Relaxed crystal structures

LiTlSe2 (I-4m2), relaxed in r2SCAN+rVV10:
{"group": "I-4m2", "cell": {"a": 4.477, "c": 9.915}, "sites": [["Tl", "2a", 0, 0, 0], ["Li", "2c", 0, 0.5, 0.25], ["Se", "4e", 0, 0, 0.3798]]}
